Relaxed crystal structures

Ca3CoB (P4/nmm), relaxed in r2SCAN:
{"group": "P4/nmm", "origin": 1, "cell": {"a": 3.622, "c": 20.194}, "sites": [["Co", "2a", 0, 0, 0], ["B", "2c", 0, 0.5, 0.0397], ["Ca", "2c", 0, 0.5, 0.8846], ["Ca", "2c", 0, 0.5, 0.2738], ["Ca", "2c", 0, 0.5, 0.5754]]}
